Relaxed structures: Fm-3m PbS(110) on I41/amd ZrSiO4(100)

3 cells of PbS(110) on 2 of ZrSiO4(100), with [001] along [001]; the film is strained by +4.8% and +0.8% in the plane and −3.2% along its normal. The learned potential PET-MAD placed the film on the substrate, for up to three pairs of terminations. DFT then relaxed up to 6 Å on each side of the interface, with the rest of the substrate held and the rest of the film rigid, and the same atoms of each slab alone.

The interface (96 O, 33 Pb, 33 S, 24 Si and 24 Zr atoms), relaxed in r2SCAN+rVV10:
210
Lattice="5.9897 0 0 0 13.211 0 0 0 56" pbc="T T F"
O 4.749 3.301 7.498
O 5.731 6.604 7.496
O 4.749 9.906 7.498
O 5.731 13.209 7.496
O 3.387 1.187 8.542
O 1.107 2.111 8.54
O 1.106 4.492 8.539
O 3.385 5.413 8.539
O 3.387 7.793 8.542
O 1.107 8.716 8.54
O 1.106 11.097 8.539
O 3.385 12.019 8.539
Si 5.958 3.301 8.555
Si 4.524 6.603 8.556
Si 5.958 9.906 8.555
Si 4.524 13.208 8.556
Zr 3.065 3.301 8.717
Zr 1.425 6.603 8.716
Zr 3.065 9.906 8.717
Zr 1.425 13.209 8.716
O 4.981 3.302 9.904
O 5.503 6.604 9.903
O 4.981 9.907 9.904
O 5.503 13.209 9.903
O 1.899 -0.001 10.754
O 2.592 3.302 10.754
O 1.899 6.604 10.754
O 2.592 9.908 10.754
Si 2.987 -0.001 11.97
Zr 5.971 0 11.967
O 4.055 1.22 11.974
O 0.436 2.082 11.974
Si 1.505 3.302 11.97
Zr 4.512 3.303 11.967
O 0.436 4.522 11.975
O 4.056 5.385 11.975
Si 2.987 6.604 11.97
Zr 5.971 6.605 11.967
O 4.055 7.825 11.974
O 0.436 8.687 11.974
Si 1.505 9.907 11.97
Zr 4.512 9.908 11.967
O 0.436 11.127 11.975
O 4.056 11.99 11.975
O 1.922 0 13.189
O 2.571 3.303 13.189
O 1.922 6.606 13.189
O 2.571 9.908 13.189
O 5.565 0 14.055
O 4.917 3.303 14.055
O 5.565 6.606 14.055
O 4.917 9.908 14.055
Zr 1.497 0 15.273
Si 4.492 0 15.273
O 3.419 1.218 15.273
O 1.073 2.085 15.273
Si 0 3.303 15.273
Zr 2.995 3.303 15.273
O 1.073 4.521 15.273
O 3.419 5.387 15.273
Zr 1.497 6.606 15.273
Si 4.492 6.606 15.273
O 3.419 7.824 15.273
O 1.073 8.69 15.273
Si 0 9.908 15.273
Zr 2.995 9.908 15.273
O 1.073 11.126 15.273
O 3.419 11.993 15.273
O 5.565 0 16.491
O 4.917 3.303 16.491
O 5.565 6.606 16.491
O 4.917 9.908 16.491
O 1.922 0 17.358
O 2.571 3.303 17.358
O 1.922 6.606 17.358
O 2.571 9.908 17.358
Zr 0 0 18.576
Si 2.995 0 18.576
O 4.068 1.218 18.576
O 0.424 2.085 18.576
Si 1.497 3.303 18.576
Zr 4.492 3.303 18.576
O 0.424 4.521 18.576
O 4.068 5.387 18.576
Zr 0 6.606 18.576
Si 2.995 6.606 18.576
O 4.068 7.824 18.576
O 0.424 8.69 18.576
Si 1.497 9.908 18.576
Zr 4.492 9.908 18.576
O 0.424 11.126 18.576
O 4.068 11.993 18.576
O 1.922 0 19.794
O 2.571 3.303 19.794
O 1.922 6.606 19.794
O 2.571 9.908 19.794
O 5.565 0 20.661
O 4.917 3.303 20.661
O 5.565 6.606 20.661
O 4.917 9.908 20.661
Zr 1.5 0.008 21.877
O 3.433 1.216 21.884
O 1.069 2.085 21.87
Zr 3 3.303 21.875
Si 5.987 3.303 21.885
O 1.069 4.521 21.87
O 3.433 5.389 21.884
Zr 1.5 6.597 21.877
Si 4.503 6.61 21.892
O 3.429 7.828 21.879
O 1.071 8.689 21.87
Si 0.008 9.908 21.863
Zr 2.986 9.908 21.862
O 1.072 11.127 21.87
O 3.429 11.988 21.879
Si 4.503 13.206 21.892
O 4.923 3.303 23.115
O 5.581 6.617 23.112
O 4.916 9.908 23.083
O 5.581 13.2 23.112
O 1.932 0.028 23.938
O 2.558 3.303 23.93
O 1.932 6.577 23.938
O 2.56 9.908 23.94
O 4.064 7.831 25.097
Zr 4.491 9.908 25.089
O 4.064 11.985 25.096
Si 3.004 0.015 25.159
O 4.118 1.201 25.224
O 0.42 2.089 25.213
Si 1.505 3.302 25.168
Zr 4.499 3.302 25.216
O 0.42 4.516 25.214
O 4.118 5.404 25.223
Zr 0.026 6.615 25.224
Si 3.004 6.59 25.159
O 0.435 8.714 25.22
Si 1.55 9.908 25.222
O 0.435 11.102 25.219
Zr 0.026 13.201 25.224
O 2.632 3.303 26.321
O 1.914 0.033 26.355
O 1.914 6.571 26.354
O 2.701 9.908 26.377
S 5.285 7.375 27.865
S 5.285 12.437 27.865
S 5.144 3.3 28.011
Pb 2.503 7.822 28.298
Pb 2.504 11.989 28.297
Pb 2.412 3.3 28.603
Pb 5.423 1.081 29.919
Pb 5.422 5.518 29.918
S 2.571 0.906 30.205
S 2.568 5.693 30.203
Pb 5.541 9.905 30.275
S 2.726 9.906 30.432
S 5.586 7.812 32.163
S 5.587 11.998 32.163
S 5.388 3.299 32.346
Pb 2.557 7.731 32.304
Pb 2.557 12.078 32.304
Pb 2.604 3.298 32.384
S 2.539 1.097 34.309
Pb 5.534 1.097 34.309
S 2.539 5.501 34.309
Pb 5.534 5.501 34.309
S 2.539 9.905 34.309
Pb 5.534 9.905 34.309
Pb 2.539 3.299 36.344
S 5.534 3.299 36.344
Pb 2.539 7.703 36.344
S 5.534 7.703 36.344
Pb 2.539 12.107 36.344
S 5.534 12.107 36.344
S 2.539 1.097 38.378
Pb 5.534 1.097 38.378
S 2.539 5.501 38.378
Pb 5.534 5.501 38.378
S 2.539 9.905 38.378
Pb 5.534 9.905 38.378
Pb 2.539 3.299 40.412
S 5.534 3.299 40.412
Pb 2.539 7.703 40.412
S 5.534 7.703 40.412
Pb 2.539 12.107 40.412
S 5.534 12.107 40.412
S 2.539 1.097 42.447
Pb 5.534 1.097 42.447
S 2.539 5.501 42.447
Pb 5.534 5.501 42.447
S 2.539 9.905 42.447
Pb 5.534 9.905 42.447
Pb 2.426 3.297 44.411
S 5.663 3.3 44.38
Pb 2.426 7.701 44.411
S 5.663 7.704 44.38
Pb 2.426 12.105 44.411
S 5.663 12.107 44.38
Pb 5.471 1.098 46.648
Pb 5.471 5.502 46.648
Pb 5.471 9.906 46.648
S 2.433 1.102 46.719
S 2.433 5.505 46.719
S 2.433 9.909 46.719
S 5.308 3.301 48.41
S 5.308 7.705 48.41
S 5.308 12.108 48.41
Pb 2.663 3.303 48.491
Pb 2.663 7.706 48.491
Pb 2.663 12.11 48.491

The strained slab of Fm-3m PbS(110) alone (33 Pb and 33 S atoms), relaxed in r2SCAN+rVV10:
66
Lattice="5.9897 0 0 0 13.211 0 0 0 33.6" pbc="T T F"
Pb 2.229 3.305 6.698
Pb 2.66 7.703 6.694
Pb 2.23 12.103 6.698
S 5.58 3.298 6.763
S 5.328 7.702 6.771
S 5.581 12.108 6.764
S 2.444 1.098 8.464
Pb 5.416 1.097 8.533
S 2.437 5.512 8.464
Pb 5.45 5.504 8.535
S 2.439 9.895 8.464
Pb 5.452 9.901 8.534
Pb 2.413 3.293 10.768
S 5.648 3.292 10.797
Pb 2.408 7.701 10.762
S 5.665 7.7 10.791
Pb 2.413 12.109 10.768
S 5.647 12.11 10.797
S 2.521 1.095 12.732
Pb 5.516 1.095 12.732
S 2.521 5.499 12.732
Pb 5.516 5.499 12.732
S 2.521 9.902 12.732
Pb 5.516 9.902 12.732
Pb 2.521 3.297 14.767
S 5.516 3.297 14.767
Pb 2.521 7.7 14.767
S 5.516 7.7 14.767
Pb 2.521 12.104 14.767
S 5.516 12.104 14.767
S 2.521 1.095 16.801
Pb 5.516 1.095 16.801
S 2.521 5.499 16.801
Pb 5.516 5.499 16.801
S 2.521 9.902 16.801
Pb 5.516 9.902 16.801
Pb 2.521 3.297 18.835
S 5.516 3.297 18.835
Pb 2.521 7.7 18.835
S 5.516 7.7 18.835
Pb 2.521 12.104 18.835
S 5.516 12.104 18.835
S 2.521 1.095 20.869
Pb 5.516 1.095 20.869
S 2.521 5.499 20.869
Pb 5.516 5.499 20.869
S 2.521 9.902 20.869
Pb 5.516 9.902 20.869
Pb 2.408 3.295 22.834
S 5.645 3.298 22.803
Pb 2.408 7.699 22.834
S 5.645 7.701 22.803
Pb 2.408 12.102 22.834
S 5.645 12.105 22.803
S 2.415 1.099 25.142
Pb 5.453 1.096 25.071
S 2.415 5.503 25.142
Pb 5.453 5.499 25.071
S 2.415 9.906 25.142
Pb 5.453 9.903 25.071
S 5.29 3.298 26.832
S 5.29 7.702 26.832
S 5.29 12.106 26.832
Pb 2.645 3.3 26.914
Pb 2.645 7.704 26.914
Pb 2.645 12.107 26.914
